Relaxed surfaces of Cu2Sb (P4/nmm)

Miller indices refer to the conventional cell with roughly a = 4.0 Å, c = 6.1 Å. A slab's termination, or an adsorbate's site, needn't be the most stable one. Unless it was free, the lattice is the bulk crystal's, which may come from another functional.

A (001) slab (8 Cu and 4 Sb atoms), relaxed in RPBE:
12
Lattice="4.0879 0 0 0 4.0879 0 0 0 24.1623" pbc="T T F"
Sb 0 2.044 7.026
Cu 2.044 0 7.437
Cu 0 0 8.97
Cu 2.044 2.044 8.97
Cu 0 2.044 10.584
Sb 2.044 0 10.848
Sb 0 2.044 13.314
Cu 2.044 0 13.578
Cu 0 0 15.193
Cu 2.044 2.044 15.193
Cu 0 2.044 16.726
Sb 2.044 0 17.136

A (001) slab with H added as an adsorbate (16 Cu, 1 H and 8 Sb atoms), relaxed in RPBE with the first 16 atoms held:
25
Lattice="4.0879 4.0879 0 -4.0879 4.0879 0 0 0 24.1623" pbc="T T F"
Sb 0 2.044 5.776
Sb 0 6.132 5.776
Cu -2.044 4.088 6.187
Cu 2.044 4.088 6.187
Cu 0 0 7.72
Cu -2.044 2.044 7.72
Cu 2.044 2.044 7.72
Cu 0 4.088 7.72
Cu 0 2.044 9.334
Cu 0 6.132 9.334
Sb -2.044 4.088 9.598
Sb 2.044 4.088 9.598
Sb 0 2.044 12.064
Sb 0 6.132 12.064
Cu -2.044 4.088 12.328
Cu 2.044 4.088 12.328
Cu -0.004 4.104 13.944
Cu -2.01 6.144 13.933
Cu 2.028 6.136 13.945
Cu -0.012 8.142 13.933
Cu 0.043 2.002 15.45
Cu 0.05 6.083 15.622
Sb -2.014 4.058 15.854
Sb 2.159 3.973 15.959
H -0.572 6.704 16.962

A (001) slab with H added as an adsorbate (16 Cu, 1 H and 8 Sb atoms), relaxed in RPBE with the first 16 atoms held:
25
Lattice="4.0879 4.0879 0 -4.0879 4.0879 0 0 0 24.1623" pbc="T T F"
Sb 0 2.044 5.776
Sb 0 6.132 5.776
Cu -2.044 4.088 6.187
Cu 2.044 4.088 6.187
Cu 0 0 7.72
Cu -2.044 2.044 7.72
Cu 2.044 2.044 7.72
Cu 0 4.088 7.72
Cu 0 2.044 9.334
Cu 0 6.132 9.334
Sb -2.044 4.088 9.598
Sb 2.044 4.088 9.598
Sb 0 2.044 12.064
Sb 0 6.132 12.064
Cu -2.044 4.088 12.328
Cu 2.044 4.088 12.328
Cu 2.044 2.129 13.958
Cu 0.085 4.088 13.958
Cu 4.003 4.088 13.958
Cu 2.044 6.047 13.958
Cu 0 2.044 15.479
Cu 0 6.132 15.479
Sb -2.044 4.088 15.728
Sb 2.044 4.088 15.999
H -2.044 4.088 17.474

A (001) slab with CO added as an adsorbate (1 C, 16 Cu, 1 O and 8 Sb atoms), relaxed in RPBE with the first 16 atoms held:
26
Lattice="4.0879 4.0879 0 -4.0879 4.0879 0 0 0 24.1623" pbc="T T F"
Sb 0 2.044 5.776
Sb 0 6.132 5.776
Cu -2.044 4.088 6.187
Cu 2.044 4.088 6.187
Cu 0 0 7.72
Cu -2.044 2.044 7.72
Cu 2.044 2.044 7.72
Cu 0 4.088 7.72
Cu 0 2.044 9.334
Cu 0 6.132 9.334
Sb -2.044 4.088 9.598
Sb 2.044 4.088 9.598
Sb 0 2.044 12.064
Sb 0 6.132 12.064
Cu -2.044 4.088 12.328
Cu 2.044 4.088 12.328
Cu 0 0.064 13.963
Cu -1.979 2.044 13.962
Cu 1.98 2.044 13.963
Cu 0 4.023 13.963
Cu 0 6.132 15.423
Cu 0 2.044 15.779
Sb -2.043 4.087 15.834
Sb 2.045 4.088 15.834
C 0.008 2.044 17.673
O 0.015 2.044 18.824
